Relaxed structures: P4/ncc Sr3SiO5(101) on R-3m Cs2O(0001)

1 cell of Sr3SiO5(101) on 6 of Cs2O(0001), with [010] along [10-10]; the film is strained by +4.2% and −2.7% in the plane and +0.0% along its normal. The learned potential PET-MAD placed the film on the substrate, for up to three pairs of terminations. DFT then relaxed up to 6 Å on each side of the interface, with the rest of the substrate held and the rest of the film rigid, and the same atoms of each slab alone.

The interface (36 Cs, 88 O, 14 Si and 42 Sr atoms), relaxed in r2SCAN+rVV10:
180
Lattice="0 7.1961 0 -12.464 0 0 0 0 51.2" pbc="T T F"
Cs -12.459 0.002 6.861
Cs -8.304 0.002 6.861
Cs -4.149 0.002 6.861
Cs -10.381 3.6 6.861
Cs -6.226 3.6 6.861
Cs -2.072 3.6 6.861
O -8.311 2.414 8.412
O -4.156 2.414 8.412
O -0.001 2.414 8.412
O -10.388 6.012 8.412
O -6.233 6.012 8.412
O -2.079 6.012 8.412
Cs -10.379 1.201 9.878
Cs -6.225 1.201 9.878
Cs -2.07 1.201 9.878
Cs -12.457 4.799 9.878
Cs -8.302 4.799 9.878
Cs -4.147 4.799 9.878
Cs -8.309 2.399 13.193
Cs -4.155 2.399 13.193
Cs 0 2.399 13.193
Cs -10.387 5.997 13.193
Cs -6.232 5.997 13.193
Cs -2.077 5.997 13.193
O -10.387 1.199 14.71
O -6.232 1.199 14.71
O -2.077 1.199 14.71
O -8.309 4.797 14.71
O -4.155 4.797 14.71
O 0 4.797 14.71
Cs -8.309 0 16.227
Cs -4.155 0 16.227
Cs 0 0 16.227
Cs -10.387 3.598 16.227
Cs -6.232 3.598 16.227
Cs -2.077 3.598 16.227
Cs -2.051 1.315 19.361
Cs -12.418 4.852 19.413
Cs -6.269 1.149 19.594
Cs -10.144 1.204 19.641
Cs -4.037 4.68 19.608
Cs -8.248 4.971 19.708
O -4.027 0.003 20.449
O -12.425 0.112 20.356
O -6.202 3.545 20.634
O -10.374 3.669 20.575
Cs -12.418 2.509 22.5
Cs -1.959 6.41 22.523
Cs -5.814 5.906 22.561
Cs -10.691 5.98 22.728
Cs -8.372 2.787 22.798
Cs -4.501 2.204 22.909
O -8.347 0.086 23.108
O -3.394 4.612 24.18
O -1.058 1.05 24.656
O -10.934 3.451 24.9
O -5.335 6.975 25.15
Sr -1.918 3.239 25.533
Sr -8.036 7.049 25.482
O -10.296 5.966 25.735
O -6.605 2.094 25.75
O -3.952 1.974 25.943
Si -11.32 4.687 25.923
O -0.395 5.218 25.906
Sr -2.545 6.695 25.881
Sr -5.071 4.447 25.984
Sr -11.626 1.001 26.102
Si -5.32 1.101 26.1
Sr -8.714 3.264 26.459
O -7.375 5.25 27.214
O -3.163 4.75 27.338
O -9.206 1.173 27.394
O -10.971 4.084 27.408
O -5.312 0.568 27.633
O -0.956 2.328 27.733
Sr -3.68 2.417 28.536
Sr -9.938 6.081 28.49
O -11.993 0.225 28.554
Sr -0.894 4.825 28.635
O -2.177 0.166 28.694
O -5.835 3.64 28.728
Si -7.096 4.673 28.736
Si -0.873 1.125 28.831
Sr -7.126 1.204 29.013
O -8.458 3.852 29.137
Sr -4.234 6.113 29.192
Sr -10.595 2.554 29.255
O -6.792 5.844 29.836
O -11.339 4.719 30.244
O -0.695 1.803 30.319
O -2.971 4.038 30.295
O -4.699 1.122 30.459
O -9.39 0.027 30.638
O -7.547 1.839 31.379
Sr -5.606 3.356 31.396
Sr -11.857 6.961 31.394
Sr -9.034 4.729 31.681
O -1.55 5.848 31.725
Si -8.967 1.14 31.763
Sr -2.674 1.095 31.845
O -10.153 2.258 31.798
Si -2.739 4.735 31.756
Sr -12.32 3.362 32.117
O -4.156 5.456 32.127
Sr -6.109 6.959 32.121
O -2.313 3.625 32.883
O -7.003 4.709 33.06
O -8.718 0.432 33.219
O -11.025 5.409 33.206
O -0.278 1.132 33.366
O -4.971 2.211 33.544
O -3.122 0.388 34.302
Sr -7.426 2.478 34.307
Sr -1.173 6.076 34.304
O -9.592 3.584 34.629
Sr -4.609 4.742 34.583
Sr -10.71 1.111 34.746
Si -4.543 1.104 34.672
Si -10.777 4.702 34.663
O -5.727 7.181 34.701
Sr -1.674 2.485 35.028
O -12.198 4.003 35.046
Sr -7.888 6.076 35.032
O -10.354 5.814 35.788
O -2.581 4.718 35.966
O -4.316 1.803 36.132
O -6.592 4.038 36.108
O -8.319 1.122 36.272
O -0.547 0.027 36.452
O -11.168 1.839 37.192
Sr -9.227 3.356 37.21
Sr -3.014 6.961 37.207
Sr -0.191 4.729 37.494
O -5.171 5.848 37.538
Si -0.124 1.14 37.577
O -1.309 2.258 37.612
Si -6.359 4.735 37.569
Sr -6.295 1.095 37.659
Sr -3.477 3.362 37.931
O -7.777 5.456 37.94
Sr -9.73 6.959 37.935
O -5.934 3.625 38.696
O -10.624 4.709 38.874
O -12.338 0.432 39.032
O -2.182 5.409 39.02
O -3.898 1.132 39.18
O -8.591 2.211 39.357
O -6.862 0.273 40.077
Sr -4.726 6.144 40.107
Sr -11.117 2.532 40.155
Sr -8.244 4.803 40.324
Si -8.207 1.088 40.487
Si -1.982 4.788 40.539
O -9.471 0.062 40.624
O -0.729 3.746 40.673
Sr -1.99 1.23 40.754
Sr -5.325 2.505 40.83
Sr -11.649 6.04 40.835
O -3.364 3.99 40.902
O -1.708 6.051 41.53
O -10.113 4.193 41.726
O -4.376 0.545 41.873
O -6.222 4.72 41.892
O -7.909 1.7 41.993
O -12.044 1.148 42.178
Sr -6.559 6.841 42.917
Sr -10.016 0.786 43.195
Sr -0.34 3.232 43.331
Si -9.992 4.672 43.298
Si -4.027 1.024 43.421
O -2.488 1.569 43.407
Sr -3.801 4.482 43.494
O -11.282 5.648 43.524
O -8.629 5.591 43.505
Sr -7.302 3.397 43.603
O -5.126 2.251 43.671
Sr -1.047 6.731 43.853
O -9.894 3.254 44.119
O -1.759 4.649 44.34
O -4.389 6.869 44.256

The strained slab of P4/ncc Sr3SiO5(101) alone (70 O, 14 Si and 42 Sr atoms), relaxed in r2SCAN+rVV10:
126
Lattice="0 7.1961 0 -12.464 0 0 0 0 33.6" pbc="T T F"
O -1.111 1.12 7.123
O -10.997 3.331 7.261
O -5.416 6.922 7.332
Sr -1.775 3.213 7.626
O -10.193 5.895 7.807
Sr -8.017 7.054 7.844
O -6.69 2.061 7.944
O -4.033 2.118 7.929
Sr -11.549 0.914 8.007
Si -11.313 4.698 8.088
O -0.374 5.28 8.101
Sr -2.549 6.916 8.13
Si -5.326 1.142 8.155
Sr -5.289 4.43 8.237
Sr -8.788 3.296 8.526
O -3.265 4.811 9.29
O -7.426 5.303 9.386
O -9.111 1.178 9.559
O -10.972 4.237 9.641
O -5.206 0.669 9.726
O -1.116 2.52 9.934
O -11.965 0.434 10.605
Sr -3.662 2.522 10.631
Sr -0.861 4.915 10.736
Sr -9.969 6.181 10.658
O -2.141 0.23 10.793
O -5.842 3.731 10.817
Si -0.878 1.258 10.936
Si -7.117 4.745 10.909
Sr -7.059 1.304 11.137
Sr -4.215 6.209 11.305
Sr -10.588 2.628 11.382
O -8.451 3.931 11.36
O -6.758 5.93 11.969
O -0.702 1.889 12.45
O -2.978 4.124 12.426
O -11.361 4.828 12.398
O -4.705 1.208 12.59
O -9.397 0.113 12.77
O -7.553 1.925 13.51
Sr -5.613 3.441 13.528
Sr -11.864 7.046 13.525
Sr -9.041 4.814 13.812
Si -8.974 1.225 13.895
O -10.159 2.344 13.93
Si -2.745 4.82 13.887
O -1.557 5.934 13.856
Sr -2.681 1.18 13.977
Sr -12.327 3.448 14.249
O -4.163 5.542 14.258
Sr -6.116 7.045 14.253
O -2.32 3.711 15.014
O -7.01 4.794 15.192
O -11.032 5.494 15.338
O -8.724 0.518 15.351
O -0.284 1.218 15.498
O -4.977 2.297 15.675
O -3.129 0.474 16.434
Sr -7.433 2.563 16.439
Sr -1.18 6.162 16.436
Sr -4.616 4.827 16.714
O -5.734 0.071 16.833
Si -4.55 1.19 16.803
O -9.599 3.67 16.76
Si -10.784 4.788 16.794
Sr -10.716 1.197 16.877
Sr -1.68 2.57 17.16
O -12.205 4.088 17.178
Sr -7.895 6.162 17.163
O -10.361 5.9 17.92
O -2.587 4.804 18.098
O -6.599 4.124 18.24
O -4.322 1.889 18.263
O -8.326 1.208 18.404
O -0.554 0.113 18.583
O -11.174 1.925 19.324
Sr -9.234 3.441 19.341
Sr -3.021 7.046 19.339
Sr -0.198 4.814 19.626
Si -0.131 1.225 19.708
O -1.316 2.344 19.743
Si -6.366 4.82 19.701
O -5.178 5.934 19.67
Sr -6.302 1.18 19.79
Sr -3.484 3.448 20.062
O -7.784 5.542 20.072
Sr -9.736 7.045 20.066
O -5.941 3.711 20.828
O -10.63 4.794 21.005
O -12.345 0.518 21.164
O -2.189 5.494 21.151
O -3.905 1.218 21.311
O -8.598 2.297 21.488
O -6.869 0.359 22.208
Sr -4.733 6.23 22.238
Sr -11.124 2.618 22.286
Sr -8.251 4.889 22.455
Si -8.214 1.174 22.619
Si -1.988 4.874 22.67
O -9.478 0.148 22.755
O -0.736 3.832 22.805
Sr -1.997 1.316 22.886
Sr -5.332 2.591 22.961
O -3.37 4.076 23.034
Sr -11.655 6.126 22.966
O -1.715 6.137 23.662
O -10.119 4.279 23.858
O -4.383 0.631 24.004
O -6.229 4.805 24.023
O -7.915 1.786 24.125
O -12.05 1.234 24.309
Sr -6.566 6.927 25.049
Sr -10.023 0.872 25.326
Si -9.998 4.758 25.43
O -2.495 1.655 25.538
Sr -0.347 3.317 25.463
Si -4.033 1.11 25.552
Sr -3.808 4.568 25.626
O -8.635 5.677 25.637
Sr -7.309 3.483 25.734
O -11.289 5.734 25.655
O -5.133 2.337 25.803
Sr -1.053 6.817 25.984
O -9.9 3.34 26.251
O -4.396 6.955 26.387
O -1.765 4.735 26.471
